Relaxed structures from a DFT study of interstitial Cl at the Frank partial of interstitial type in Si (Fd-3m)

They can include metastable forms and reference structures, such as a clean host or a free molecule. Learned potentials proposed many of the starting structures, and made any amorphous part.

The defect in the dipole's cell (ClSi624, charge -1), relaxed in r2SCAN:
625
Lattice="20.0514 -20.3168 -0.0005 20.2121 20.3168 -0.0013 0 0 15.3992" pbc="T T T"
Si 25.35 -12.393 0.019
Si 18.631 -9.758 0.017
Si 14.1 -9.146 0.002
Si 20.882 -9.014 0.037
Si 14.131 -6.756 0.041
Si 25.555 6.786 0.026
Si 18.808 9.02 0.035
Si 25.593 9.175 -0.003
Si 21.058 9.768 0.012
Si 14.346 12.396 0.024
Si 25.367 -10.049 0.055
Si 27.653 -9.522 0.1
Si 27.652 -7.139 0.114
Si 20.909 -6.663 0.074
Si 29.92 -6.571 0.134
Si 23.188 -5.979 0.091
Si 16.362 -5.89 0.064
Si 23.227 -3.605 0.126
Si 16.38 -3.511 0.114
Si 25.514 -2.896 0.134
Si 11.805 -2.802 0.118
Si 18.655 -2.736 0.122
Si 25.336 -0.483 0.129
Si 21.026 2.748 0.113
Si 23.297 3.53 0.094
Si 16.449 3.607 0.133
Si 23.327 5.91 0.051
Si 16.497 5.982 0.095
Si 9.774 6.563 0.129
Si 18.776 6.669 0.071
Si 12.04 7.142 0.116
Si 12.041 9.522 0.102
Si 14.326 10.053 0.058
Si 29.958 -4.175 0.167
Si 18.704 -0.365 0.186
Si 20.975 0.377 0.178
Si 14.164 2.899 0.163
Si 9.754 4.167 0.175
Si 14.176 0.481 0.277
Si 11.919 -0.289 0.423
Si 8.309 -1.339 1.474
Si 31.366 1.298 1.543
Si 6.022 -1.137 1.6
Si 33.661 1.133 1.64
Si 35.872 -1.954 1.743
Si 33.763 -1.129 1.663
Cl 28.251 0.498 1.697
Si 5.957 1.124 1.657
Si 3.847 1.956 1.743
Si 37.812 1.982 1.746
Si 22.099 18.348 1.735
Si 19.747 -19.146 1.758
Si 17.545 -15.992 1.841
Si 6.406 -4.773 1.839
Si 8.521 -3.635 1.84
Si 31.123 3.613 1.834
Si 33.251 4.77 1.837
Si 22.146 16.006 1.835
Si 19.953 19.159 1.756
Si 24.112 -16.06 1.87
Si 19.742 -15.202 1.858
Si 26.436 -13.251 1.943
Si 13.042 -13.211 1.865
Si 19.739 -12.87 1.898
Si 15.231 -12.231 1.888
Si 21.977 -12.144 1.919
Si 15.25 -9.869 1.924
Si 10.8 -9.564 1.888
Si 17.482 -9.017 1.945
Si 10.869 -7.192 1.885
Si 33.343 -4.742 1.912
Si 35.639 -4.252 1.877
Si 6.357 4.741 1.897
Si 26.72 6.026 1.95
Si 28.827 7.204 1.878
Si 22.208 9.028 1.939
Si 28.897 9.579 1.885
Si 24.438 9.884 1.919
Si 17.718 12.152 1.92
Si 24.452 12.242 1.884
Si 19.953 12.882 1.896
Si 26.638 13.216 1.863
Si 19.95 15.213 1.856
Si 28.738 -10.44 2.029
Si 22 -9.808 1.958
Si 24.279 -9.183 1.982
Si 31.009 -7.502 2.046
Si 24.302 -6.818 2.015
Si 17.508 -6.653 1.985
Si 26.585 -6.197 2.038
Si 12.976 -6.014 1.969
Si 19.772 -5.883 2.003
Si 12.974 -3.583 2.032
Si 19.808 -3.518 2.041
Si 15.228 -2.726 2.046
Si 24.463 2.749 2.022
Si 19.88 3.53 2.037
Si 26.717 3.591 2.007
Si 19.919 5.893 1.998
Si 13.108 6.209 2.044
Si 22.181 6.665 1.976
Si 15.388 6.827 2.017
Si 8.689 7.498 2.039
Si 15.416 9.19 1.984
Si 17.692 9.817 1.957
Si 10.956 10.437 2.03
Si 13.261 13.25 1.951
Si 26.612 -3.781 2.077
Si 22.098 -2.79 2.058
Si 22.143 -0.414 2.103
Si 17.567 0.426 2.117
Si 24.419 0.357 2.144
Si 17.594 2.801 2.059
Si 10.789 3.159 2.134
Si 13.068 3.803 2.079
Si 28.929 -3.275 2.181
Si 15.305 -0.334 2.173
Si 10.879 0.723 2.422
Si 29.042 -1.05 3.097
Si 8.831 -0.067 3.336
Si 5.046 -1.931 3.546
Si 31.04 0.053 3.497
Si 32.669 -1.621 3.639
Si 7.156 1.596 3.577
Si 34.651 1.938 3.577
Si 20.761 -18.342 3.686
Si 2.892 -1.159 3.65
Si 36.854 -1.144 3.676
Si 2.847 1.154 3.667
Si 36.808 1.171 3.661
Si 18.941 18.355 3.685
Si 20.821 -15.999 3.777
Si 23.04 -15.262 3.798
Si 16.439 -15.226 3.768
Si 16.405 -12.902 3.808
Si 23.069 -12.948 3.841
Si 18.623 -12.099 3.826
Si 11.944 -10.227 3.815
Si 9.72 -6.538 3.799
Si 5.2 -4.221 3.754
Si 9.745 -4.151 3.787
Si 32.272 -3.889 3.845
Si 7.44 3.882 3.818
Si 29.941 4.159 3.799
Si 34.477 4.231 3.751
Si 29.971 6.551 3.8
Si 32.095 7.725 3.797
Si 25.598 9.168 3.842
Si 27.752 10.241 3.81
Si 21.067 12.11 3.823
Si 27.809 12.604 3.792
Si 23.281 12.917 3.803
Si 16.626 12.955 3.843
Si 23.242 15.239 3.765
Si 16.658 15.268 3.804
Si 18.873 16.012 3.777
Si 25.35 -12.393 3.868
Si 25.367 -10.05 3.905
Si 18.633 -9.757 3.866
Si 27.652 -9.52 3.949
Si 14.098 -9.153 3.852
Si 20.885 -9.012 3.886
Si 14.129 -6.761 3.89
Si 20.914 -6.661 3.924
Si 23.195 -5.976 3.945
Si 16.361 -5.892 3.913
Si 23.311 3.524 3.948
Si 23.333 5.904 3.902
Si 16.497 5.982 3.944
Si 18.776 6.669 3.919
Si 25.566 6.773 3.874
Si 18.807 9.02 3.884
Si 21.057 9.768 3.86
Si 14.326 10.052 3.908
Si 14.347 12.394 3.876
Si 27.654 -7.137 3.967
Si 29.932 -6.602 4.005
Si 23.237 -3.601 3.982
Si 16.381 -3.513 3.962
Si 25.526 -2.897 4.021
Si 11.805 -2.803 3.966
Si 18.657 -2.737 3.97
Si 18.714 -0.366 4.027
Si 20.99 0.375 4.019
Si 21.035 2.747 3.962
Si 27.886 2.818 3.995
Si 14.164 2.899 4.012
Si 16.449 3.607 3.981
Si 9.753 4.167 4.024
Si 9.773 6.563 3.979
Si 12.039 7.142 3.966
Si 12.041 9.522 3.953
Si 29.966 -4.22 4.085
Si 25.535 -0.485 4.125
Si 14.175 0.48 4.124
Si 11.917 -0.29 4.271
Si 27.773 0.281 4.556
Si 8.307 -1.34 5.322
Si 6.02 -1.137 5.449
Si 31.46 1.361 5.432
Si 5.955 1.125 5.506
Si 33.738 1.144 5.513
Si 19.749 -19.145 5.608
Si 35.908 -1.958 5.625
Si 33.814 -1.118 5.576
Si 3.845 1.955 5.593
Si 37.813 1.983 5.596
Si 22.097 18.351 5.584
Si 19.95 19.16 5.608
Si 24.111 -16.061 5.72
Si 17.542 -15.991 5.689
Si 19.74 -15.202 5.706
Si 13.057 -13.199 5.72
Si 19.738 -12.87 5.747
Si 15.242 -12.223 5.739
Si 10.801 -9.564 5.739
Si 10.869 -7.191 5.734
Si 6.404 -4.774 5.688
Si 35.646 -4.254 5.732
Si 8.52 -3.636 5.688
Si 31.179 3.66 5.7
Si 6.356 4.74 5.747
Si 33.293 4.79 5.697
Si 28.825 7.211 5.734
Si 28.896 9.584 5.736
Si 24.451 12.24 5.73
Si 19.953 12.883 5.744
Si 26.636 13.216 5.711
Si 19.95 15.214 5.706
Si 22.144 16.009 5.683
Si 26.436 -13.251 5.793
Si 21.976 -12.145 5.768
Si 15.254 -9.864 5.774
Si 22 -9.809 5.808
Si 24.278 -9.185 5.833
Si 17.486 -9.015 5.794
Si 17.509 -6.653 5.834
Si 12.977 -6.015 5.818
Si 33.351 -4.746 5.769
Si 19.918 5.893 5.845
Si 26.714 6.044 5.812
Si 22.181 6.665 5.822
Si 22.207 9.028 5.786
Si 15.415 9.189 5.834
Si 17.691 9.818 5.806
Si 24.438 9.881 5.762
Si 17.718 12.153 5.77
Si 13.265 13.247 5.806
Si 28.738 -10.44 5.878
Si 31.016 -7.516 5.912
Si 24.303 -6.821 5.868
Si 26.586 -6.207 5.897
Si 19.772 -5.883 5.852
Si 26.623 -3.801 5.939
Si 12.974 -3.584 5.88
Si 19.806 -3.52 5.891
Si 22.093 -2.792 5.909
Si 15.229 -2.727 5.893
Si 24.457 2.741 5.884
Si 17.594 2.801 5.906
Si 19.88 3.529 5.883
Si 26.703 3.613 5.885
Si 13.066 3.803 5.926
Si 13.107 6.208 5.893
Si 15.387 6.827 5.865
Si 8.689 7.498 5.888
Si 10.959 10.428 5.888
Si 28.905 -3.17 6.029
Si 22.118 -0.416 5.957
Si 15.307 -0.334 6.019
Si 24.381 0.348 6.007
Si 17.571 0.426 5.959
Si 10.787 3.159 5.982
Si 10.876 0.723 6.27
Si 28.837 -0.741 6.454
Si 8.829 -0.066 7.184
Si 30.898 0.072 7.263
Si 5.045 -1.93 7.396
Si 7.154 1.596 7.427
Si 20.76 -18.342 7.539
Si 32.566 -1.597 7.463
Si 2.891 -1.16 7.501
Si 36.882 -1.141 7.548
Si 2.846 1.154 7.518
Si 36.835 1.173 7.526
Si 34.688 1.951 7.451
Si 18.96 18.352 7.549
Si 20.821 -15.999 7.627
Si 23.039 -15.262 7.647
Si 16.454 -15.22 7.624
Si 9.719 -6.538 7.649
Si 5.2 -4.22 7.603
Si 9.743 -4.151 7.636
Si 29.947 4.173 7.643
Si 34.497 4.241 7.616
Si 32.099 7.732 7.647
Si 27.806 12.607 7.641
Si 23.279 12.922 7.647
Si 23.241 15.243 7.612
Si 18.877 16.009 7.631
Si 16.412 -12.897 7.661
Si 23.069 -12.949 7.69
Si 25.35 -12.393 7.718
Si 18.628 -12.095 7.677
Si 11.946 -10.222 7.666
Si 18.635 -9.755 7.716
Si 14.1 -9.151 7.702
Si 20.886 -9.011 7.736
Si 14.129 -6.759 7.74
Si 32.262 -3.882 7.686
Si 7.44 3.882 7.668
Si 29.974 6.56 7.651
Si 25.555 6.788 7.728
Si 18.805 9.021 7.732
Si 25.59 9.178 7.693
Si 21.055 9.771 7.706
Si 27.749 10.244 7.66
Si 21.066 12.112 7.671
Si 14.35 12.393 7.73
Si 16.629 12.953 7.696
Si 16.661 15.266 7.659
Si 25.367 -10.05 7.755
Si 27.654 -9.523 7.8
Si 27.655 -7.142 7.819
Si 20.913 -6.66 7.774
Si 29.923 -6.571 7.844
Si 23.193 -5.974 7.794
Si 16.361 -5.891 7.762
Si 23.234 -3.599 7.832
Si 16.378 -3.512 7.812
Si 11.804 -2.804 7.815
Si 18.653 -2.736 7.819
Si 21.025 2.748 7.813
Si 27.883 2.831 7.817
Si 23.299 3.528 7.798
Si 16.444 3.608 7.826
Si 23.326 5.909 7.752
Si 16.494 5.982 7.791
Si 9.773 6.562 7.828
Si 18.772 6.671 7.765
Si 12.04 7.137 7.818
Si 12.044 9.515 7.807
Si 14.328 10.051 7.76
Si 29.95 -4.176 7.907
Si 25.52 -2.889 7.865
Si 18.702 -0.366 7.878
Si 20.974 0.377 7.871
Si 14.16 2.898 7.859
Si 9.753 4.166 7.873
Si 25.505 -0.47 7.969
Si 14.17 0.479 7.968
Si 11.914 -0.291 8.118
Si 27.752 0.32 8.21
Si 8.308 -1.338 9.172
Si 31.402 1.356 9.229
Si 6.022 -1.137 9.299
Si 33.687 1.146 9.337
Si 33.753 -1.116 9.394
Si 5.955 1.124 9.358
Si 3.845 1.955 9.444
Si 22.107 18.347 9.441
Si 19.758 -19.146 9.467
Si 17.552 -15.988 9.544
Si 6.406 -4.77 9.537
Si 8.521 -3.633 9.539
Si 35.861 -1.949 9.461
Si 37.826 1.985 9.46
Si 31.171 3.658 9.545
Si 33.288 4.792 9.546
Si 22.149 16.004 9.537
Si 19.964 19.159 9.468
Si 24.11 -16.061 9.57
Si 19.747 -15.2 9.558
Si 26.436 -13.252 9.642
Si 13.057 -13.196 9.57
Si 19.741 -12.868 9.598
Si 15.242 -12.222 9.589
Si 21.978 -12.144 9.618
Si 15.254 -9.863 9.625
Si 10.8 -9.561 9.589
Si 17.485 -9.015 9.644
Si 10.868 -7.189 9.584
Si 33.342 -4.738 9.613
Si 35.638 -4.25 9.579
Si 6.356 4.74 9.597
Si 28.821 7.217 9.582
Si 22.202 9.036 9.634
Si 28.894 9.589 9.585
Si 24.426 9.904 9.604
Si 17.72 12.15 9.622
Si 24.447 12.257 9.575
Si 19.955 12.88 9.596
Si 26.637 13.221 9.561
Si 19.954 15.212 9.558
Si 28.739 -10.443 9.728
Si 22 -9.809 9.658
Si 24.278 -9.184 9.682
Si 31.009 -7.505 9.748
Si 24.302 -6.821 9.716
Si 17.507 -6.653 9.684
Si 26.584 -6.205 9.743
Si 12.975 -6.015 9.668
Si 19.769 -5.884 9.701
Si 12.972 -3.584 9.731
Si 19.8 -3.521 9.74
Si 15.225 -2.728 9.743
Si 24.449 2.746 9.73
Si 19.863 3.534 9.726
Si 26.698 3.622 9.713
Si 19.91 5.897 9.692
Si 26.707 6.051 9.655
Si 13.108 6.205 9.745
Si 22.169 6.674 9.667
Si 15.388 6.826 9.716
Si 8.69 7.495 9.739
Si 15.417 9.187 9.685
Si 17.693 9.816 9.658
Si 10.957 10.435 9.733
Si 13.26 13.253 9.652
Si 26.619 -3.797 9.777
Si 22.085 -2.791 9.756
Si 22.101 -0.416 9.805
Si 17.548 0.427 9.802
Si 17.582 2.802 9.753
Si 10.789 3.158 9.833
Si 13.068 3.801 9.778
Si 28.897 -3.147 9.851
Si 15.293 -0.335 9.865
Si 24.361 0.35 9.85
Si 10.88 0.722 10.121
Si 28.815 -0.7 10.152
Si 8.832 -0.067 11.035
Si 30.862 0.082 11.083
Si 5.053 -1.932 11.249
Si 32.536 -1.589 11.303
Si 7.157 1.596 11.276
Si 34.65 1.944 11.284
Si 20.766 -18.341 11.395
Si 2.901 -1.16 11.354
Si 36.854 -1.142 11.383
Si 2.851 1.153 11.372
Si 36.806 1.173 11.367
Si 18.94 18.354 11.391
Si 20.823 -15.998 11.48
Si 23.041 -15.262 11.499
Si 16.452 -15.222 11.472
Si 16.41 -12.899 11.511
Si 23.069 -12.949 11.541
Si 18.626 -12.097 11.527
Si 11.946 -10.219 11.516
Si 9.72 -6.533 11.499
Si 5.203 -4.222 11.456
Si 9.745 -4.148 11.486
Si 32.253 -3.877 11.532
Si 7.441 3.882 11.518
Si 29.94 4.185 11.484
Si 34.494 4.237 11.461
Si 29.976 6.568 11.497
Si 25.53 6.832 11.544
Si 32.099 7.737 11.495
Si 25.582 9.208 11.527
Si 27.749 10.253 11.508
Si 21.068 12.11 11.524
Si 27.809 12.613 11.49
Si 23.283 12.917 11.505
Si 16.627 12.955 11.544
Si 23.245 15.238 11.467
Si 16.659 15.269 11.504
Si 18.875 16.01 11.478
Si 25.35 -12.394 11.568
Si 25.366 -10.051 11.604
Si 18.633 -9.756 11.566
Si 27.652 -9.525 11.649
Si 14.099 -9.149 11.552
Si 20.884 -9.013 11.585
Si 14.128 -6.758 11.59
Si 20.91 -6.662 11.623
Si 23.189 -5.977 11.642
Si 16.359 -5.892 11.612
Si 27.872 2.858 11.641
Si 23.269 3.541 11.627
Si 23.314 5.92 11.593
Si 16.495 5.982 11.644
Si 18.774 6.67 11.619
Si 18.807 9.02 11.585
Si 21.057 9.769 11.561
Si 14.327 10.052 11.608
Si 14.347 12.394 11.575
Si 27.652 -7.145 11.663
Si 29.918 -6.57 11.682
Si 29.939 -4.176 11.729
Si 23.227 -3.602 11.677
Si 16.375 -3.515 11.661
Si 25.511 -2.892 11.701
Si 11.806 -2.801 11.667
Si 18.646 -2.739 11.667
Si 18.67 -0.368 11.717
Si 20.923 0.38 11.695
Si 21.004 2.751 11.651
Si 14.162 2.898 11.712
Si 16.447 3.607 11.681
Si 9.754 4.166 11.724
Si 9.774 6.562 11.679
Si 12.04 7.14 11.666
Si 12.042 9.52 11.653
Si 25.487 -0.472 11.798
Si 14.175 0.48 11.825
Si 11.918 -0.289 11.971
Si 27.745 0.334 11.951
Si 8.312 -1.339 13.024
Si 31.375 1.347 13.075
Si 6.026 -1.137 13.151
Si 33.737 -1.117 13.231
Si 5.96 1.124 13.208
Si 33.666 1.145 13.183
Si 19.744 -19.145 13.312
Si 35.849 -1.946 13.305
Si 3.851 1.956 13.295
Si 37.807 1.983 13.302
Si 22.103 18.348 13.286
Si 19.957 19.16 13.307
Si 24.113 -16.06 13.421
Si 17.544 -15.991 13.394
Si 19.742 -15.202 13.409
Si 13.055 -13.197 13.416
Si 19.737 -12.87 13.449
Si 15.239 -12.223 13.438
Si 10.801 -9.555 13.438
Si 10.87 -7.186 13.434
Si 6.407 -4.774 13.39
Si 35.638 -4.248 13.425
Si 8.522 -3.635 13.39
Si 26.613 3.74 13.449
Si 31.17 3.655 13.379
Si 6.358 4.741 13.447
Si 33.286 4.791 13.39
Si 28.822 7.232 13.423
Si 28.898 9.597 13.432
Si 24.452 12.243 13.434
Si 19.954 12.881 13.446
Si 26.638 13.216 13.414
Si 19.951 15.213 13.407
Si 22.147 16.005 13.386
Si 26.437 -13.251 13.492
Si 21.975 -12.146 13.469
Si 15.253 -9.864 13.474
Si 21.997 -9.811 13.508
Si 24.275 -9.188 13.531
Si 17.483 -9.017 13.494
Si 17.505 -6.655 13.534
Si 12.977 -6.011 13.519
Si 33.344 -4.741 13.452
Si 24.41 2.759 13.549
Si 19.915 5.894 13.547
Si 26.681 6.127 13.46
Si 22.176 6.669 13.524
Si 22.206 9.031 13.488
Si 15.416 9.189 13.534
Si 17.693 9.816 13.508
Si 24.436 9.886 13.467
Si 17.719 12.151 13.47
Si 13.259 13.252 13.498
Si 28.738 -10.44 13.578
Si 31.006 -7.5 13.592
Si 24.297 -6.826 13.564
Si 26.579 -6.215 13.589
Si 19.766 -5.887 13.551
Si 26.606 -3.811 13.612
Si 12.975 -3.582 13.582
Si 19.795 -3.526 13.589
Si 22.076 -2.798 13.6
Si 15.228 -2.726 13.595
Si 22.026 -0.423 13.616
Si 24.245 0.36 13.616
Si 17.589 2.801 13.609
Si 19.873 3.531 13.585
Si 13.068 3.803 13.628
Si 13.108 6.208 13.594
Si 15.388 6.827 13.567
Si 8.69 7.497 13.589
Si 10.956 10.438 13.58
Si 28.884 -3.179 13.677
Si 15.303 -0.333 13.723
Si 17.565 0.427 13.666
Si 10.789 3.158 13.683
Si 28.844 -0.736 13.881
Si 10.881 0.722 13.973
Si 8.834 -0.067 14.887
Si 30.838 0.057 14.934
Si 5.048 -1.931 15.097
Si 32.531 -1.598 15.146
Si 27.385 0.572 15.096
Si 7.159 1.596 15.127
Si 34.634 1.938 15.132
Si 20.762 -18.342 15.237
Si 2.894 -1.16 15.201
Si 36.862 -1.142 15.22
Si 2.848 1.154 15.217
Si 36.795 1.172 15.216
Si 18.946 18.354 15.233
Si 20.822 -15.999 15.328
Si 23.04 -15.262 15.348
Si 16.441 -15.226 15.324
Si 9.72 -6.537 15.35
Si 5.201 -4.221 15.305
Si 9.746 -4.151 15.338
Si 27.778 3.018 15.327
Si 29.937 4.19 15.306
Si 34.48 4.232 15.312
Si 29.979 6.571 15.337
Si 32.097 7.741 15.34
Si 27.809 12.605 15.343
Si 23.243 15.239 15.316
Si 18.873 16.011 15.327
Si 16.405 -12.903 15.36
Si 23.069 -12.948 15.39
Si 18.622 -12.1 15.377
Si 11.948 -10.216 15.363
Si 32.268 -3.887 15.378
Si 7.441 3.882 15.368
Si 27.75 10.242 15.361
Si 21.068 12.11 15.374
Si 23.283 12.916 15.355
Si 16.626 12.955 15.392
Si 16.656 15.268 15.352
